Relaxed surfaces of BaMnO3 (P63/mmc)

Miller indices refer to the conventional cell with roughly a = 5.7 Å, c = 4.8 Å. A slab's termination, or an adsorbate's site, needn't be the most stable one. Unless it was free, the lattice is the bulk crystal's, which may come from another functional.

A (10-10) slab (8 Ba, 8 Mn and 24 O atoms), relaxed in r2SCAN+U:
40
Lattice="4.8419 0 0 0 5.7159 0 0 0 33.9456" pbc="T T F"
Ba 3.643 0 8.132
O 3.637 2.858 8.08
O 1.215 1.547 8.826
O 1.215 4.168 8.826
Mn 0.018 2.858 9.506
Mn 2.412 2.858 9.505
O 3.636 1.581 10.258
O 3.636 4.134 10.258
O 1.215 2.858 11.004
Ba 1.206 0 11.237
Ba 3.628 2.858 12.822
O 3.627 0 13.03
O 1.206 1.271 13.769
O 1.206 4.445 13.769
Mn 2.417 0 14.502
Mn 4.837 0 14.502
O 3.627 1.272 15.232
O 3.627 4.444 15.232
O 1.206 0 15.968
Ba 1.206 2.858 16.143
Ba 3.627 0 17.803
O 3.627 2.858 17.978
O 1.206 1.586 18.714
O 1.206 4.129 18.714
Mn 2.416 2.858 19.444
Mn 4.838 2.858 19.444
O 3.627 1.587 20.176
O 3.627 4.129 20.176
O 1.206 2.858 20.915
Ba 1.207 0 21.123
Ba 3.627 2.858 22.709
O 3.636 0 22.942
O 1.215 1.277 23.688
O 1.215 4.439 23.688
Mn 2.439 0 24.44
Mn 4.833 0 24.441
O 3.636 1.31 25.12
O 3.636 4.405 25.12
Ba 1.222 2.858 25.814
O 1.216 0 25.866

A (10-11) slab (12 Ba, 12 Mn and 36 O atoms), relaxed in r2SCAN+U with the first 24 atoms held:
60
Lattice="7.491 0 0 3.1296 10.5648 0 0 0 26.1836" pbc="T T F"
O 2.368 2.693 11.361
O 8.889 5.042 11.361
O 7.678 7.975 11.361
O 6.709 10.324 11.361
Mn 8.107 3.344 11.713
Mn 5.926 8.627 11.713
O 7.324 1.647 12.066
O 6.355 3.996 12.066
O 5.144 6.929 12.066
O 4.174 9.278 12.066
Ba 3.579 4.567 13.156
Ba 8.889 9.849 13.156
O 4.79 1.975 13.283
O 2.609 7.258 13.283
Mn 6.542 2.698 13.444
Mn 4.361 7.981 13.444
O 8.294 3.422 13.605
O 6.113 8.704 13.605
Ba 2.014 0.83 13.733
Ba 7.324 6.113 13.733
O 6.729 1.401 14.822
O 5.76 3.75 14.823
O 4.548 6.683 14.822
O 3.579 9.032 14.823
O 5.117 5.205 7.617
O 10.428 10.488 7.617
Mn 3.7 4.619 8.251
Mn 9.011 9.901 8.251
O 4.204 0.025 8.634
O 2.998 2.946 8.634
O 2.024 5.307 8.634
O 8.308 8.229 8.634
Ba 1.542 0.636 9.453
Ba 6.853 5.919 9.453
O 7.908 3.263 9.842
O 5.727 8.545 9.843
Mn 2.157 3.98 9.951
Mn 7.467 9.263 9.951
O 3.998 4.741 10.069
O 9.309 10.023 10.069
Ba 5.026 2.074 10.457
Ba 2.845 7.356 10.457
Mn 4.959 2.077 15.225
Mn 2.779 7.359 15.225
O 4.208 0.328 15.426
O 2.027 5.611 15.426
O 3.256 2.711 15.647
O 8.566 7.994 15.647
Ba 8.184 3.224 16.426
Ba 6.003 8.507 16.426
O 1.769 0.653 16.847
O 7.079 5.936 16.847
Mn 3.515 1.026 16.967
Ba 4.409 4.88 16.988
Mn 8.826 6.309 16.967
Ba 9.719 10.163 16.988
O 5.246 2.051 17.064
O 3.065 7.333 17.064
O 1.881 5.009 17.976
O 7.192 10.292 17.976

A (21-32) slab (16 Ba, 16 Mn and 48 O atoms), relaxed in r2SCAN+U with the first 34 atoms held:
80
Lattice="7.491 0 0 -1.2317 12.3517 0 0 0 28.0806" pbc="T T F"
O 6.375 0.678 11.682
Mn 7.158 2.406 11.82
Mn 6.542 8.582 11.82
O 0.449 4.134 11.958
Ba 3.579 10.456 12.067
O 0.803 9.231 12.177
O 5.406 2.933 12.341
O 6.729 6.95 12.779
O 3.841 0.652 12.943
Ba -0.167 11.778 13.054
O 4.195 5.749 13.163
Mn 5.593 1.301 13.3
Mn 4.977 7.477 13.3
O 5.76 9.205 13.438
Ba 2.63 3.175 13.547
O -0.146 1.95 13.657
O 3.225 8.004 13.821
O 4.548 12.021 14.26
O 1.66 5.723 14.424
Ba 6.375 4.497 14.534
O 2.014 10.819 14.643
Mn 4.028 0.196 14.78
Mn 3.412 6.372 14.78
O 4.811 1.924 14.918
Ba 0.449 8.246 15.027
O 5.164 7.021 15.137
O 2.276 0.723 15.301
O 3.6 4.74 15.74
O -0.52 10.793 15.904
Ba 4.195 9.568 16.014
O 1.065 3.538 16.123
Mn 1.848 5.267 16.261
Mn 1.232 11.442 16.261
O 2.63 6.995 16.398
O 2.891 0.216 8.23
O 0.373 10.235 8.557
O 2.14 3.145 8.707
O 4.003 6.034 8.746
Ba 4.825 8.796 8.939
Mn 2.123 11.047 8.911
Mn 2.751 4.877 8.975
O 3.903 11.342 9.119
Ba 0.369 0.162 9.187
O 1.061 5.255 9.466
O 2.363 9.147 9.8
O 6.973 2.875 9.984
Ba 4.037 1.544 10.115
O -0.248 7.93 10.213
Mn 1.218 3.548 10.279
Mn 0.629 9.621 10.257
O 1.404 11.387 10.564
O 3.058 4.306 10.67
Ba 5.792 5.352 10.693
O 6.32 10.188 10.859
O 1.439 1.907 11.233
O 4.758 7.909 11.463
Ba 1.944 6.8 11.614
Ba 7.061 0.873 16.467
O 3.015 12.115 16.618
O 0.076 5.766 16.847
O 1.454 9.836 17.222
Ba 3.213 2.321 17.388
O 5.947 3.366 17.41
O 6.369 8.637 17.517
Mn 0.296 4.125 17.802
Mn -0.346 10.403 17.823
O 0.531 12.094 17.868
Ba 4.969 6.129 17.966
O 2.032 4.798 18.097
O 5.411 10.877 18.281
O 0.454 2.417 18.614
Ba 1.146 7.511 18.894
O 3.871 8.683 18.962
Mn 6.255 2.795 19.105
Ba 2.949 11.229 19.142
Mn 5.651 8.977 19.17
O 5.002 1.639 19.335
O 6.865 4.527 19.374
O -0.09 9.789 19.523
O 6.115 7.457 19.851

A (11-22) slab (12 Ba, 12 Mn and 36 O atoms), relaxed in r2SCAN+U with the first 24 atoms held:
60
Lattice="7.491 0 0 0 9.8978 0 0 0 26.8836" pbc="T T F"
O 0.449 1.467 11.595
O 4.195 3.482 11.595
Ba 0.449 6.598 11.595
Ba 4.195 8.248 11.595
O 5.164 5.683 12.416
O 1.419 9.164 12.416
Mn 7.158 0 12.518
Mn 3.412 4.949 12.518
O 5.406 0.734 12.62
O 1.66 4.215 12.62
Ba 2.63 1.649 13.442
Ba 6.375 3.299 13.442
O 2.63 6.416 13.442
O 6.375 8.431 13.442
O 7.345 0.734 14.263
O 3.6 4.215 14.263
Mn 5.593 0 14.365
Mn 1.848 4.949 14.365
O 0.096 5.683 14.468
O 3.841 9.164 14.468
O 4.811 1.467 15.289
O 1.065 3.482 15.289
Ba 4.811 6.598 15.289
Ba 1.065 8.248 15.289
O 7.208 5.687 7.775
O 7.16 2.991 8.2
Ba 6.733 8.223 8.301
O 4.574 9.572 8.425
Mn 6.508 4.449 8.588
Mn 2.822 9.641 8.741
O 1.119 0.555 8.831
O 4.789 4.271 8.876
O 1.988 8.336 9.816
Ba 1.886 3.207 9.95
Ba 5.535 1.633 10.02
O 5.604 6.699 10.002
O 6.799 4.381 10.372
O 2.961 0.794 10.614
Mn 4.966 5.143 10.601
Mn 1.272 9.885 10.637
O 3.174 5.659 10.803
O 6.954 9.188 10.772
O 2.052 5.659 16.112
O 5.831 9.187 16.08
Mn 0.242 4.962 16.246
O 6.044 4.155 16.27
Mn 4.04 9.704 16.283
O 2.207 0.568 16.512
Ba 7.12 1.742 16.934
Ba 3.471 3.316 16.864
O 3.402 8.148 16.882
O 7.018 6.511 17.068
O 4.217 0.678 18.008
O 0.396 4.395 18.052
Mn 6.185 5.207 18.144
Mn 2.498 0.501 18.295
O 4.433 5.274 18.46
Ba 2.274 6.624 18.583
O 1.846 1.959 18.684
O 1.798 9.161 19.107

A (11-22) slab (12 Ba, 12 Mn and 36 O atoms), relaxed in r2SCAN+U with the first 28 atoms held:
60
Lattice="7.491 0 0 0 9.8978 0 0 0 27.7049" pbc="T T F"
Mn 7.158 0 11.492
Mn 3.412 4.949 11.492
O 5.406 0.734 11.595
O 1.66 4.215 11.595
Ba 2.63 1.649 12.416
Ba 6.375 3.299 12.416
O 2.63 6.416 12.416
O 6.375 8.431 12.416
O 7.345 0.734 13.237
O 3.6 4.215 13.237
Mn 5.593 0 13.339
Mn 1.848 4.949 13.339
O 0.096 5.683 13.442
O 3.841 9.164 13.442
O 4.811 1.467 14.263
O 1.065 3.482 14.263
Ba 4.811 6.598 14.263
Ba 1.065 8.248 14.263
O 2.035 5.683 15.084
O 5.78 9.164 15.084
Mn 4.028 0 15.187
Mn 0.283 4.949 15.187
O 2.276 0.734 15.289
O 6.022 4.215 15.289
Ba 6.991 1.649 16.11
Ba 3.246 3.299 16.11
O 6.991 6.416 16.11
O 3.246 8.431 16.11
O 0.624 1.13 8.07
O 4.369 3.819 8.07
Ba 5.562 1.577 8.866
Ba 1.816 3.372 8.866
Mn 1.138 0.301 9.501
O 2.889 0.672 9.494
O 6.635 4.277 9.494
Mn 4.884 4.647 9.501
O 3.163 5.638 9.763
O 6.909 9.209 9.763
O 0.435 1.533 10.662
O 4.181 3.415 10.662
Ba 0.149 6.574 10.819
Ba 3.894 8.273 10.819
O 5.133 5.716 11.341
O 1.387 9.131 11.341
O 4.231 0.718 16.903
O 0.486 4.231 16.903
Mn 2.489 0.005 17.066
Mn 6.234 4.944 17.066
O 4.384 5.708 17.233
O 0.639 9.139 17.233
Ba 1.704 6.538 17.914
Ba 5.45 8.309 17.914
O 1.651 1.412 17.964
O 5.397 3.537 17.964
O 6.389 5.768 18.749
O 2.643 9.078 18.749
Mn 4.715 4.975 18.904
Mn 0.97 9.872 18.904
O 3.289 5.336 19.67
O 7.035 9.511 19.67

A (11-21) slab (20 Ba, 20 Mn and 60 O atoms), relaxed in r2SCAN+U with the first 34 atoms held:
100
Lattice="9.8978 0 0 0 11.2449 0 0 0 27.9696" pbc="T T F"
O 0.734 0.868 11.728
O 5.683 6.49 11.728
Mn 4.949 4.802 12.207
Mn 0 10.424 12.207
O 4.215 3.114 12.686
O 9.164 8.736 12.686
Ba 3.299 0.222 12.822
O 8.431 0.222 12.822
O 3.482 5.844 12.822
Ba 8.248 5.844 12.822
O 9.164 2.953 12.959
O 4.215 8.575 12.959
Mn 0 1.264 13.438
Mn 4.949 6.887 13.438
O 5.683 5.198 13.917
O 0.734 10.821 13.917
O 1.467 2.307 14.053
Ba 6.598 2.307 14.053
Ba 1.649 7.929 14.053
O 6.416 7.929 14.053
O 0.734 5.038 14.189
O 5.683 10.66 14.189
Mn 0 3.349 14.668
Mn 4.949 8.972 14.668
O 9.164 1.661 15.147
O 4.215 7.283 15.147
Ba 3.299 4.392 15.284
O 8.431 4.392 15.284
O 3.482 10.014 15.284
Ba 8.248 10.014 15.284
O 4.215 1.5 15.42
O 9.164 7.122 15.42
Mn 0 5.434 15.899
Mn 4.949 11.057 15.899
O 4.143 0.196 8.111
O 9.092 5.819 8.111
O 8.208 3.289 8.177
O 3.259 8.911 8.177
Ba 3.144 3.161 8.293
Ba 8.092 8.784 8.293
Mn 9.714 4.005 8.596
Mn 4.765 9.627 8.596
O 0.782 2.469 8.808
O 5.731 8.092 8.808
O 1.508 5.162 9.081
O 6.456 10.785 9.081
O 5.629 2.352 9.264
Ba 6.744 5.227 9.278
O 0.68 7.975 9.264
Ba 1.795 10.849 9.278
Mn 5.036 0.603 9.654
Mn 0.087 6.225 9.654
Ba 8.213 1.641 10.243
Ba 3.264 7.264 10.243
O 9.247 4.532 10.287
O 4.299 10.155 10.287
O 3.5 1.631 10.391
O 8.449 7.253 10.391
O 4.213 4.406 10.468
O 9.162 10.029 10.468
Mn 4.964 2.682 10.985
Mn 0.015 8.304 10.985
O 5.744 1.042 11.442
O 0.795 6.664 11.442
O 6.424 3.772 11.59
O 1.475 9.394 11.59
Ba 1.63 3.851 11.68
Ba 6.579 9.473 11.68
O 0.74 3.729 16.386
O 5.689 9.351 16.386
Ba 1.704 0.796 16.464
Ba 6.653 6.419 16.464
O 6.396 0.861 16.555
O 1.447 6.483 16.555
O 5.615 3.616 16.677
O 0.666 9.239 16.677
Mn 4.903 1.902 17.189
Mn 9.851 7.525 17.189
O 4.22 0.16 17.588
Ba 8.107 2.883 17.631
O 9.169 5.783 17.588
Ba 3.158 8.505 17.631
O 3.432 3.001 17.746
O 8.381 8.624 17.746
O 9.136 0.237 17.852
O 4.187 5.86 17.852
Mn 4.898 4.011 18.431
Mn 9.847 9.634 18.431
O 5.662 2.371 18.824
O 0.714 7.994 18.824
Ba 1.595 4.576 18.869
O 6.345 5.145 18.926
Ba 6.544 10.199 18.869
O 1.396 10.767 18.926
Mn 0.05 0.593 19.425
O 0.168 2.323 19.415
Mn 4.999 6.215 19.425
O 5.116 7.946 19.415
O 4.121 4.696 20.009
O 9.07 10.318 20.009
